Relaxed surfaces of SmLa3Ni4 (P3m1)

Miller indices refer to the conventional cell with roughly a = 4.1 Å, c = 28.7 Å. A slab's termination, or an adsorbate's site, needn't be the most stable one. Unless it was free, the lattice is the bulk crystal's, which may come from another functional.

A (0001) slab (6 La, 8 Ni and 2 Sm atoms), relaxed in r2SCAN with the first 8 atoms held:
16
Lattice="4.0539 0 0 -2.027 3.5108 0 0 0 40.7785" pbc="T T F"
Sm 0 2.341 14.947
Ni 0 0 16.708
Ni 2.027 1.17 16.675
La 0 2.341 18.596
Sm 2.027 1.17 21.995
Ni 0 2.341 23.732
Ni 0 0 23.755
La 2.027 1.17 25.636
La 2.027 1.17 7.917
Ni 0 0 9.682
Ni 0 2.341 9.666
La 2.027 1.17 11.618
La 0 2.341 29.174
Ni 0 0 31.099
Ni 2.027 1.17 31.105
La 0 2.341 32.869

A (0001) slab (6 La, 8 Ni and 2 Sm atoms, net moment 0.3 μB), relaxed in r2SCAN with the first 8 atoms held:
16
Lattice="4.0539 0 0 -2.027 3.5108 0 0 0 40.7596" pbc="T T F"
La 2.027 1.17 15.124
Ni 0 0 16.989
Ni 0 2.341 16.988
La 2.027 1.17 18.878
Sm 0 2.341 22.251
Ni 0 0 24.012
Ni 2.027 1.17 23.979
La 0 2.341 25.9
La 0 2.341 7.87
Ni 0 0 9.624
Ni 2.027 1.17 9.62
La 0 2.341 11.559
Sm 2.027 1.17 29.282
Ni 0 0 31.094
Ni 0 2.341 31.081
La 2.027 1.17 32.867
